Relaxed structures from a DFT study of N on O's site next to N on O's site in Al2O3 (R-3c)

They can include metastable forms and reference structures, such as a clean host or a free molecule. Learned potentials proposed many of the starting structures, and made any amorphous part.

A periodic cell (Al76N2O112, charge +1, net moment 1 μB), relaxed in DD-r2SCAN (32.2% exact exchange):
190
Lattice="4.7188 10.8976 -4.2966 7.0782 -9.5354 -4.2966 -11.797 -1.3622 -4.2966" pbc="T T T"
O -0.722 -1.472 -11.822
O 1.626 0.123 -11.832
O -0.912 1.365 -11.814
Al -0.002 0 -10.983
Al 0.014 -2.717 -10.503
Al -2.354 1.368 -10.494
Al 2.357 1.358 -10.518
O 0.922 -4.081 -9.662
O -1.628 -2.817 -9.664
O 3.088 -2.838 -9.667
O -3.988 -1.256 -9.67
O 5.458 -1.274 -9.67
O 0.728 -1.249 -9.678
O -1.441 0.004 -9.668
O 3.283 -0.007 -9.691
O 5.446 1.238 -9.685
O -3.989 1.25 -9.665
O 0.729 1.253 -9.668
O 3.078 2.829 -9.672
O -3.799 4.091 -9.655
O 0.912 4.085 -9.652
O -1.604 -5.29 -9.621
O -3.8 -4.071 -9.64
O -1.627 2.843 -9.643
O -1.628 5.339 -9.639
Al 4.721 2.708 -8.853
Al -4.732 -5.431 -8.817
Al 0.021 -5.435 -8.804
Al -2.357 -1.353 -8.83
Al 2.365 -1.362 -8.842
Al 7.088 -1.405 -8.822
Al -4.706 2.72 -8.829
Al 0.013 2.716 -8.821
Al -2.372 6.825 -8.836
Al -4.719 0.003 -8.36
Al 0.003 -0.01 -8.363
Al 4.739 -0.021 -8.373
Al 9.438 -0.003 -8.362
Al 2.365 4.075 -8.352
Al -4.722 8.184 -8.36
Al -4.729 -8.164 -8.338
Al -2.358 -4.073 -8.329
Al 2.356 -4.085 -8.349
Al -2.347 4.084 -8.334
O 1.652 -0.131 -7.555
O 4.019 1.456 -7.556
O -0.926 -9.523 -7.544
O -3.09 -8.276 -7.529
O -5.444 -6.695 -7.506
O -0.733 -6.703 -7.52
O 1.439 -5.452 -7.514
O -3.276 -5.447 -7.51
O -5.449 -4.194 -7.507
O -0.723 -4.193 -7.497
O 3.97 -4.184 -7.514
O -3.088 -2.608 -7.509
O 1.632 -2.618 -7.521
O 6.37 -2.634 -7.509
O -5.646 -1.352 -7.522
O -0.914 -1.362 -7.519
O 3.814 -1.373 -7.533
O 8.528 -1.367 -7.527
O -3.088 -0.111 -7.522
O 6.366 -0.127 -7.524
O -5.45 1.476 -7.522
O -0.726 1.468 -7.522
O 8.721 1.467 -7.521
O -3.27 2.724 -7.511
O 1.457 2.715 -7.502
O 6.179 2.712 -7.525
O -5.429 3.98 -7.509
O 4.007 3.97 -7.522
O 8.714 3.975 -7.504
O 1.62 5.512 -7.465
O -7.785 5.565 -7.511
O -3.067 5.561 -7.504
O -5.624 6.816 -7.52
O -0.933 6.853 -7.532
O -3.09 8.067 -7.524
O -0.679 3.978 -7.446
Al -7.081 -6.809 -6.668
Al -2.366 -6.813 -6.677
Al 2.346 -6.823 -6.682
Al -4.732 -2.718 -6.688
Al -0.001 -2.723 -6.678
Al 4.72 -2.726 -6.682
Al 9.457 -2.675 -6.659
Al 2.39 1.328 -6.744
Al 7.096 1.343 -6.688
Al -7.09 1.352 -6.689
Al -2.37 1.353 -6.68
Al 4.742 5.449 -6.699
Al -4.709 5.455 -6.673
Al -0.059 5.539 -6.748
Al -2.366 9.54 -6.7
Al 2.363 -9.551 -6.21
Al -4.72 -5.449 -6.198
Al -0.005 -5.45 -6.193
Al 4.672 -5.427 -6.184
Al -7.097 -1.363 -6.218
Al -2.367 -1.367 -6.21
Al 2.358 -1.385 -6.222
Al 7.079 -1.366 -6.2
Al 0.006 2.63 -6.188
Al -4.725 2.724 -6.2
Al 4.773 2.703 -6.246
Al -2.369 6.809 -6.195
Al 2.367 6.809 -6.215
Al 7.09 6.818 -6.202
Al -9.433 2.857 -6.124
O 0.928 1.226 -5.459
O 3.076 -8.073 -5.367
O 0.908 -6.819 -5.372
O -1.646 -5.564 -5.357
O 3.062 -5.562 -5.358
O 7.792 -5.549 -5.377
O -8.717 -3.966 -5.371
O -4 -3.98 -5.357
O 0.718 -3.986 -5.359
O -6.173 -2.717 -5.381
O -1.454 -2.726 -5.367
O 3.269 -2.728 -5.367
O -8.728 -1.461 -5.382
O -4.008 -1.471 -5.374
O 0.722 -1.497 -5.373
O 5.445 -1.477 -5.371
O -6.388 0.12 -5.382
O -1.653 0.098 -5.374
O 3.108 0.081 -5.405
O -8.591 1.387 -5.44
O -3.823 1.354 -5.373
O 5.652 1.35 -5.382
O -6.377 2.617 -5.375
O -1.645 2.59 -5.358
O 3.16 2.561 -5.42
O -3.994 4.195 -5.365
O 5.447 4.197 -5.367
O -1.393 5.411 -5.377
O 3.325 5.48 -5.389
O 0.745 6.588 -5.359
O 5.458 6.712 -5.366
O 3.083 8.274 -5.374
O 0.911 9.503 -5.377
O 5.601 -6.803 -5.341
O 5.426 -3.967 -5.347
N 0.825 3.748 -4.784
Al -9.457 0.013 -4.555
Al 2.624 4.077 -4.625
Al 4.708 -8.184 -4.523
Al -2.359 -4.084 -4.54
Al 2.353 -4.084 -4.526
Al -4.74 0.002 -4.539
Al -0.02 -0.036 -4.545
Al 4.732 -0.006 -4.547
Al -2.362 4.079 -4.518
Al 4.723 8.19 -4.537
Al 2.361 1.302 -4.171
Al 2.363 -6.815 -4.057
Al -4.721 -2.702 -4.08
Al -0.001 -2.737 -4.061
Al 4.71 -2.723 -4.055
Al -7.081 1.372 -4.059
Al -2.386 1.351 -4.058
Al 4.775 5.495 -4.053
Al 0.035 5.387 -3.965
N 1.221 2.929 -3.698
O 1.645 -5.341 -3.217
O -0.922 -4.098 -3.228
O 3.804 -4.084 -3.208
O -3.094 -2.857 -3.215
O 1.633 -2.835 -3.219
O -5.453 -1.25 -3.237
O -0.727 -1.265 -3.226
O 3.987 -1.244 -3.228
O -3.288 -0.016 -3.223
O 1.437 0.015 -3.24
O -5.452 1.248 -3.229
O -0.764 1.232 -3.219
O 3.958 1.266 -3.247
O -3.109 2.824 -3.218
O 3.791 4.079 -3.232
O -1.02 4.121 -3.138
O 1.682 5.375 -3.125
Al -2.363 -1.371 -2.388
Al 2.349 -1.354 -2.393
Al -0.131 2.735 -2.347
Al -0.012 0.006 -1.924
O 0.909 -1.349 -1.083
O -1.643 -0.115 -1.075
O 0.713 1.502 -1.118

A periodic cell (Al76N2O112), relaxed in DD-r2SCAN (32.2% exact exchange):
190
Lattice="4.7188 10.8976 -4.2966 7.0782 -9.5354 -4.2966 -11.797 -1.3622 -4.2966" pbc="T T T"
O -0.719 -1.464 -11.819
O 1.628 0.123 -11.827
O -0.912 1.369 -11.813
Al -0.001 0.007 -10.98
Al 0.018 -2.714 -10.504
Al -2.35 1.371 -10.494
Al 2.354 1.361 -10.518
O 0.919 -4.084 -9.664
O -1.623 -2.819 -9.661
O 3.087 -2.837 -9.667
O -3.988 -1.253 -9.667
O 5.455 -1.27 -9.669
O 0.729 -1.248 -9.674
O -1.441 0.005 -9.665
O 3.281 -0.006 -9.689
O 5.446 1.24 -9.684
O -3.985 1.252 -9.665
O 0.728 1.254 -9.663
O 3.08 2.828 -9.674
O -3.794 4.093 -9.657
O -1.631 -5.321 -9.645
O -3.807 -4.06 -9.629
O -1.624 2.843 -9.638
O 0.911 4.083 -9.648
O -1.628 5.342 -9.64
Al -4.73 -5.433 -8.82
Al -0.006 -5.444 -8.827
Al -2.356 -1.355 -8.827
Al 2.365 -1.361 -8.836
Al 7.089 -1.406 -8.82
Al -4.703 2.722 -8.83
Al 0.016 2.716 -8.794
Al 4.72 2.71 -8.848
Al -2.37 6.826 -8.835
Al -4.729 -8.157 -8.362
Al -4.719 0.003 -8.359
Al 0.005 -0.002 -8.354
Al 4.736 -0.018 -8.369
Al 9.438 0 -8.359
Al -4.721 8.189 -8.361
Al -2.365 -4.088 -8.34
Al 2.352 -4.092 -8.349
Al -2.342 4.085 -8.331
Al 2.364 4.071 -8.347
O 4.018 1.456 -7.553
O -0.925 -9.523 -7.543
O -3.091 -8.277 -7.529
O -5.449 -6.695 -7.503
O -0.735 -6.704 -7.52
O 1.434 -5.454 -7.517
O -3.281 -5.446 -7.501
O -5.452 -4.193 -7.506
O -0.728 -4.197 -7.507
O 3.969 -4.186 -7.515
O -3.085 -2.611 -7.509
O 1.631 -2.62 -7.521
O 6.371 -2.635 -7.513
O -5.644 -1.352 -7.522
O -0.913 -1.363 -7.518
O 3.814 -1.374 -7.532
O 8.53 -1.351 -7.517
O -3.085 -0.111 -7.521
O 1.654 -0.128 -7.548
O 6.363 -0.123 -7.522
O -5.444 1.477 -7.522
O -0.721 1.47 -7.512
O 8.722 1.471 -7.52
O -3.266 2.724 -7.511
O 1.461 2.714 -7.502
O 6.179 2.713 -7.526
O -5.418 3.985 -7.514
O 4.012 3.972 -7.529
O 8.715 3.978 -7.504
O 1.622 5.518 -7.471
O -7.774 5.58 -7.512
O -3.067 5.563 -7.506
O -5.618 6.822 -7.517
O -0.931 6.85 -7.532
O -3.089 8.069 -7.523
O -0.682 3.982 -7.446
Al -7.079 -6.807 -6.666
Al -2.369 -6.815 -6.68
Al 2.345 -6.821 -6.684
Al -4.732 -2.719 -6.689
Al -0.002 -2.728 -6.681
Al 4.724 -2.73 -6.685
Al 9.466 -2.671 -6.652
Al 2.389 1.338 -6.714
Al 7.095 1.347 -6.685
Al -7.095 1.368 -6.695
Al -2.361 1.356 -6.677
Al 4.739 5.445 -6.692
Al -4.707 5.455 -6.673
Al -0.052 5.534 -6.736
Al -2.367 9.541 -6.697
Al 2.362 -9.549 -6.21
Al -4.72 -5.452 -6.198
Al -0.007 -5.454 -6.204
Al 4.689 -5.44 -6.185
Al -7.097 -1.355 -6.222
Al -2.367 -1.369 -6.209
Al 2.357 -1.375 -6.215
Al 7.077 -1.366 -6.2
Al -4.721 2.724 -6.201
Al 4.766 2.71 -6.237
Al -9.497 2.801 -6.25
Al -2.366 6.809 -6.194
Al 2.371 6.799 -6.205
Al 7.091 6.818 -6.205
Al 0.021 2.656 -6.122
O 3.077 -8.073 -5.367
O 0.91 -6.82 -5.374
O 5.609 -6.814 -5.353
O -1.645 -5.565 -5.359
O 3.068 -5.562 -5.36
O 7.775 -5.539 -5.362
O -8.715 -3.966 -5.372
O -4.001 -3.98 -5.356
O 0.717 -3.99 -5.364
O -6.174 -2.715 -5.38
O -1.454 -2.731 -5.369
O 3.266 -2.727 -5.368
O -8.727 -1.462 -5.379
O -4.008 -1.472 -5.373
O 0.718 -1.5 -5.373
O 5.44 -1.471 -5.37
O -6.383 0.12 -5.381
O -1.654 0.092 -5.372
O 3.096 0.088 -5.394
O 0.924 1.229 -5.445
O -8.581 1.387 -5.445
O -3.825 1.35 -5.372
O 5.654 1.354 -5.38
O -6.367 2.616 -5.372
O -1.664 2.585 -5.356
O 3.164 2.57 -5.419
O -3.992 4.196 -5.365
O 5.465 4.201 -5.38
O -1.399 5.417 -5.381
O 3.329 5.473 -5.384
O 0.739 6.617 -5.373
O 5.463 6.716 -5.367
O 3.083 8.274 -5.371
O 0.91 9.507 -5.376
O 5.424 -3.965 -5.348
N 0.821 3.793 -4.829
Al -9.453 0.022 -4.561
Al 2.583 4.077 -4.572
Al 4.714 -8.18 -4.527
Al -2.36 -4.089 -4.535
Al 2.355 -4.086 -4.53
Al -4.742 0.002 -4.539
Al -0.017 -0.034 -4.54
Al 4.712 0.007 -4.545
Al -2.355 4.082 -4.515
Al 4.724 8.189 -4.533
Al 2.364 -6.815 -4.058
Al -4.719 -2.705 -4.078
Al -0.002 -2.738 -4.062
Al 4.711 -2.719 -4.058
Al -7.087 1.373 -4.07
Al -2.387 1.351 -4.057
Al 2.317 1.36 -4.127
Al 4.774 5.494 -4.055
Al 0.066 5.373 -3.98
N 1.403 2.965 -3.531
O 1.645 -5.34 -3.221
O -0.92 -4.099 -3.227
O 3.805 -4.082 -3.21
O -3.091 -2.854 -3.218
O 1.633 -2.837 -3.221
O -5.453 -1.252 -3.234
O -0.731 -1.272 -3.224
O 3.987 -1.245 -3.225
O -3.29 -0.017 -3.221
O 1.431 -0.001 -3.233
O -5.455 1.246 -3.228
O -0.768 1.222 -3.222
O 3.963 1.266 -3.243
O -3.112 2.823 -3.217
O 3.85 4.117 -3.239
O -1.014 4.116 -3.142
O 1.685 5.446 -3.147
Al -2.364 -1.374 -2.386
Al 2.348 -1.354 -2.394
Al -0.077 2.726 -2.4
Al -0.01 0.006 -1.924
O 0.909 -1.352 -1.079
O -1.643 -0.118 -1.074
O 0.715 1.493 -1.109

A periodic cell (Al76N2O112, charge +2, net moment 2 μB), relaxed in r2SCAN:
190
Lattice="4.7594 10.9914 -4.332 7.1392 -9.6175 -4.332 -11.8986 -1.3739 -4.332" pbc="T T T"
O -0.729 -1.498 -11.892
O 1.641 0.116 -11.917
O -0.919 1.368 -11.91
Al -0.004 -0.003 -11.06
Al 0.003 -2.74 -10.571
Al -2.384 1.374 -10.578
Al 2.378 1.377 -10.595
O -3.824 -4.144 -9.77
O 5.486 -1.263 -9.752
O 5.49 1.261 -9.766
O 0.927 4.125 -9.754
O -1.654 5.384 -9.76
O -1.621 -5.344 -9.734
O 0.92 -4.111 -9.734
O -1.65 -2.852 -9.743
O 3.105 -2.857 -9.742
O -4.023 -1.27 -9.747
O 0.736 -1.246 -9.726
O -1.451 0.015 -9.728
O 3.295 0.008 -9.746
O -4.031 1.26 -9.736
O 0.734 1.272 -9.736
O -1.65 2.859 -9.746
O 3.106 2.86 -9.745
O -3.84 4.116 -9.743
Al -4.76 -5.503 -8.922
Al 0.022 -5.482 -8.882
Al -2.373 -1.368 -8.904
Al 2.39 -1.372 -8.915
Al 7.14 -1.376 -8.915
Al -4.757 2.745 -8.898
Al 0 2.758 -8.941
Al 4.774 2.751 -8.929
Al -2.381 6.868 -8.909
Al 4.787 -0.017 -8.451
Al -4.763 -8.255 -8.4
Al -2.375 -4.105 -8.413
Al 2.37 -4.106 -8.418
Al -4.739 0.007 -8.418
Al -0.001 0.017 -8.405
Al 9.522 -0.008 -8.407
Al -2.397 4.131 -8.434
Al 2.389 4.141 -8.434
Al -4.767 8.236 -8.406
O -0.933 -9.61 -7.596
O -3.111 -8.353 -7.594
O -5.479 -6.761 -7.597
O -0.736 -6.76 -7.596
O -3.298 -5.506 -7.609
O 1.452 -5.486 -7.576
O -5.482 -4.237 -7.595
O -0.729 -4.225 -7.57
O 4.018 -4.224 -7.579
O -3.103 -2.632 -7.581
O 1.642 -2.606 -7.572
O 6.413 -2.647 -7.588
O -5.661 -1.381 -7.586
O -0.92 -1.359 -7.57
O 3.83 -1.359 -7.585
O 8.6 -1.391 -7.584
O -3.1 -0.103 -7.571
O 6.421 -0.121 -7.586
O -5.493 1.483 -7.576
O 4.094 1.484 -7.62
O 8.794 1.479 -7.566
O -3.304 2.752 -7.576
O 1.458 2.752 -7.551
O 6.233 2.75 -7.578
O -5.509 4 -7.571
O 4.035 4.006 -7.583
O 8.79 4.006 -7.573
O -0.733 4.051 -7.612
O -7.877 5.58 -7.58
O -3.117 5.609 -7.582
O 1.653 5.62 -7.596
O -5.689 6.863 -7.568
O -0.931 6.886 -7.59
O -3.118 8.134 -7.582
O 1.634 -0.046 -7.514
O -0.709 1.509 -7.531
Al 2.501 1.418 -6.857
Al 4.765 5.499 -6.75
Al 0.003 5.555 -6.759
Al -2.384 9.62 -6.756
Al -7.137 -6.871 -6.746
Al -2.378 -6.867 -6.746
Al 2.365 -6.869 -6.733
Al -4.749 -2.757 -6.744
Al -0.013 -2.735 -6.734
Al 4.76 -2.742 -6.749
Al 9.521 -2.739 -6.746
Al -7.132 1.371 -6.729
Al -2.389 1.381 -6.727
Al 7.151 1.362 -6.741
Al -4.766 5.491 -6.736
Al 2.377 -9.619 -6.258
Al -4.761 -5.492 -6.266
Al 4.719 -5.477 -6.251
Al -2.384 -1.368 -6.255
Al 2.365 -1.383 -6.261
Al 7.157 -1.383 -6.27
Al -4.768 2.749 -6.252
Al 4.813 2.754 -6.272
Al -0.087 2.878 -6.335
Al -2.392 6.872 -6.259
Al 2.383 6.886 -6.27
Al -0.001 -5.482 -6.249
Al -7.127 -1.392 -6.239
Al -9.472 2.85 -6.166
Al 7.137 6.855 -6.25
O 7.879 -5.647 -5.487
O -8.656 1.365 -5.481
O 3.135 2.594 -5.456
O 0.73 4.304 -5.475
O 3.102 -8.133 -5.411
O 0.918 -6.862 -5.419
O 5.649 -6.861 -5.391
O -1.651 -5.603 -5.422
O 3.094 -5.602 -5.408
O -8.792 -4.018 -5.414
O -4.029 -4.011 -5.427
O 0.731 -3.992 -5.412
O 5.487 -4.017 -5.421
O -6.216 -2.755 -5.422
O -1.455 -2.736 -5.409
O 3.302 -2.741 -5.415
O -8.793 -1.49 -5.422
O -4.034 -1.484 -5.419
O 5.507 -1.505 -5.431
O 0.721 -1.442 -5.392
O -6.427 0.116 -5.411
O -1.648 0.12 -5.394
O 3.119 0.107 -5.443
O -3.849 1.372 -5.408
O 5.693 1.363 -5.42
O -6.439 2.637 -5.425
O -1.676 2.659 -5.415
O -4.048 4.236 -5.412
O 5.482 4.228 -5.399
O -1.466 5.501 -5.419
O 3.313 5.505 -5.436
O 5.488 6.749 -5.41
O 0.736 6.772 -5.417
O 3.106 8.347 -5.403
O 0.916 9.615 -5.412
N 0.783 1.772 -4.912
Al 2.407 4.146 -4.692
Al 4.738 -8.256 -4.554
Al -2.384 -4.115 -4.583
Al 2.381 -4.117 -4.567
Al -9.527 -0.008 -4.579
Al -4.774 -0.009 -4.571
Al 4.859 -0.045 -4.583
Al -2.406 4.136 -4.571
Al 4.755 8.225 -4.56
Al -0.096 -0.086 -4.447
Al 2.384 -6.866 -4.086
Al 0.004 -2.779 -4.08
Al 4.76 -2.765 -4.092
Al -4.761 -2.74 -4.098
Al 2.574 1.14 -4.085
Al -7.133 1.375 -4.079
Al -2.437 1.371 -4.074
Al -0.015 5.49 -4.102
Al 4.757 5.486 -4.096
N 1.171 2.462 -3.889
O -0.923 -4.13 -3.253
O 3.837 -4.127 -3.25
O -3.113 -2.858 -3.252
O -5.501 -1.263 -3.261
O 4.036 -1.259 -3.263
O -5.493 1.268 -3.251
O 3.742 4.044 -3.273
O -0.946 4.109 -3.256
O 1.646 5.279 -3.255
O 1.65 -5.388 -3.245
O 1.651 -2.871 -3.242
O -0.736 -1.309 -3.206
O -3.326 -0.015 -3.244
O 1.469 -0.047 -3.238
O -0.857 1.174 -3.151
O 4.088 1.244 -3.234
O -3.129 2.868 -3.242
Al -2.407 -1.382 -2.387
Al 2.389 -1.414 -2.382
Al -0.162 2.7 -2.358
Al -0.024 -0.039 -1.854
O 0.921 -1.389 -1.06
O 0.72 1.486 -1.118
O -1.665 -0.133 -1.042

A periodic cell (Al76N2O112, charge +1, net moment 1 μB), relaxed in r2SCAN:
190
Lattice="4.7594 10.9914 -4.332 7.1392 -9.6175 -4.332 -11.8986 -1.3739 -4.332" pbc="T T T"
O -0.728 -1.485 -11.92
O 1.64 0.124 -11.929
O -0.92 1.377 -11.91
Al -0.002 0 -11.076
Al 0.014 -2.741 -10.587
Al -2.374 1.38 -10.578
Al 2.377 1.37 -10.603
O 0.734 -1.26 -9.758
O 3.311 -0.007 -9.771
O 5.494 1.249 -9.765
O 3.104 2.853 -9.752
O -1.621 -5.339 -9.702
O -3.834 -4.105 -9.718
O 0.929 -4.117 -9.742
O 3.114 -2.863 -9.747
O -1.642 -2.842 -9.744
O -4.023 -1.267 -9.749
O 5.505 -1.286 -9.749
O -1.453 0.004 -9.748
O -4.024 1.261 -9.744
O 0.735 1.264 -9.747
O -1.641 2.867 -9.722
O -3.832 4.126 -9.734
O 0.92 4.12 -9.732
O -1.642 5.385 -9.718
Al -4.773 -5.476 -8.89
Al 0.018 -5.483 -8.881
Al -2.378 -1.365 -8.905
Al 2.386 -1.374 -8.917
Al 7.149 -1.418 -8.896
Al -4.747 2.743 -8.904
Al 0.014 2.739 -8.898
Al 4.762 2.732 -8.928
Al -2.393 6.884 -8.911
Al -4.771 -8.233 -8.404
Al -2.38 -4.109 -8.397
Al 2.375 -4.121 -8.415
Al -4.76 0.003 -8.427
Al 0.003 -0.01 -8.43
Al 4.78 -0.022 -8.44
Al 9.519 -0.003 -8.429
Al -2.368 4.12 -8.4
Al 2.385 4.11 -8.419
Al -4.763 8.255 -8.427
O -0.934 -9.605 -7.606
O -3.117 -8.347 -7.59
O -5.492 -6.752 -7.566
O -0.74 -6.761 -7.582
O -3.305 -5.494 -7.57
O 1.45 -5.499 -7.576
O -5.497 -4.229 -7.568
O -0.73 -4.23 -7.56
O 4.004 -4.22 -7.576
O 6.424 -2.657 -7.571
O -3.114 -2.631 -7.57
O 1.646 -2.641 -7.583
O -5.695 -1.363 -7.585
O -0.922 -1.374 -7.581
O 3.847 -1.385 -7.595
O 8.601 -1.378 -7.589
O -3.114 -0.112 -7.584
O 1.667 -0.132 -7.618
O 6.42 -0.128 -7.586
O -5.497 1.489 -7.583
O -0.732 1.481 -7.585
O 4.054 1.468 -7.619
O 8.797 1.48 -7.583
O -3.297 2.748 -7.573
O 1.47 2.739 -7.563
O 6.232 2.735 -7.587
O -5.476 4.014 -7.57
O 4.042 4.004 -7.586
O 8.789 4.009 -7.565
O -7.852 5.613 -7.574
O -3.093 5.609 -7.566
O -5.673 6.875 -7.582
O -0.942 6.914 -7.595
O -3.117 8.137 -7.586
O -0.684 4.012 -7.507
O 1.633 5.559 -7.525
Al 2.412 1.339 -6.801
Al 4.782 5.494 -6.756
Al -0.061 5.589 -6.808
Al -2.386 9.622 -6.758
Al -7.143 -6.867 -6.725
Al -2.386 -6.871 -6.735
Al 2.367 -6.882 -6.739
Al -4.773 -2.741 -6.746
Al -0.001 -2.747 -6.736
Al 4.76 -2.75 -6.738
Al 9.538 -2.697 -6.715
Al -7.152 1.364 -6.746
Al -2.39 1.365 -6.737
Al 7.157 1.354 -6.745
Al -4.75 5.502 -6.729
Al 2.384 -9.633 -6.259
Al -7.158 -1.374 -6.268
Al -2.388 -1.379 -6.26
Al 2.378 -1.397 -6.27
Al 4.815 2.726 -6.295
Al 2.387 6.865 -6.264
Al 7.15 6.876 -6.251
Al -4.761 -5.495 -6.246
Al -0.005 -5.497 -6.243
Al 4.715 -5.475 -6.232
Al 7.139 -1.378 -6.249
Al -4.765 2.748 -6.249
Al 0.009 2.653 -6.239
Al -9.521 2.877 -6.181
Al -2.39 6.868 -6.244
O 0.935 1.237 -5.506
O -8.666 1.399 -5.488
O 3.188 2.585 -5.467
O 3.103 -8.142 -5.412
O 0.917 -6.879 -5.417
O 5.651 -6.863 -5.385
O -1.66 -5.612 -5.401
O 3.089 -5.61 -5.402
O 7.857 -5.595 -5.417
O -8.793 -4.001 -5.416
O -4.034 -4.014 -5.4
O 0.724 -4.021 -5.404
O 5.472 -4.001 -5.39
O 3.296 -2.752 -5.411
O -6.226 -2.74 -5.426
O -1.466 -2.749 -5.412
O -8.803 -1.474 -5.426
O -4.043 -1.483 -5.419
O 0.728 -1.51 -5.418
O 5.491 -1.489 -5.415
O -6.443 0.121 -5.426
O -1.667 0.099 -5.418
O 3.133 0.083 -5.448
O -3.854 1.367 -5.417
O 5.701 1.362 -5.426
O -6.432 2.639 -5.418
O -1.656 2.615 -5.401
O -4.029 4.231 -5.409
O 5.495 4.233 -5.412
O -1.404 5.456 -5.421
O 3.351 5.524 -5.434
O 0.75 6.644 -5.404
O 5.504 6.769 -5.411
O 3.11 8.344 -5.418
O 0.919 9.585 -5.422
N 0.829 3.779 -4.813
Al 2.647 4.107 -4.658
Al 4.749 -8.254 -4.563
Al -2.379 -4.118 -4.58
Al 2.373 -4.119 -4.566
Al -9.538 0.014 -4.596
Al -4.78 0.002 -4.579
Al -0.02 -0.037 -4.585
Al 4.77 -0.005 -4.587
Al -2.382 4.115 -4.556
Al 4.764 8.26 -4.576
Al 2.376 1.318 -4.2
Al 2.384 -6.874 -4.088
Al -0.001 -2.76 -4.092
Al -4.761 -2.725 -4.112
Al 4.75 -2.746 -4.086
Al -7.141 1.384 -4.09
Al -2.405 1.364 -4.089
Al 4.816 5.543 -4.085
Al 0.034 5.433 -3.995
N 1.249 2.949 -3.71
O -0.931 -4.134 -3.254
O -5.499 -1.261 -3.263
O -0.734 -1.275 -3.253
O 4.021 -1.255 -3.254
O 1.449 0.014 -3.267
O -5.498 1.258 -3.256
O 3.992 1.276 -3.274
O 3.827 4.115 -3.258
O 1.658 -5.387 -3.244
O 3.836 -4.119 -3.234
O -3.121 -2.882 -3.242
O 1.646 -2.86 -3.245
O -3.315 -0.016 -3.249
O -0.768 1.245 -3.245
O -3.135 2.848 -3.245
O -1.029 4.156 -3.161
O 1.696 5.426 -3.155
Al -2.384 -1.383 -2.41
Al 2.369 -1.366 -2.415
Al -0.125 2.761 -2.367
Al -0.011 0.006 -1.938
O 0.917 -1.361 -1.092
O -1.657 -0.116 -1.085
O 0.72 1.515 -1.126
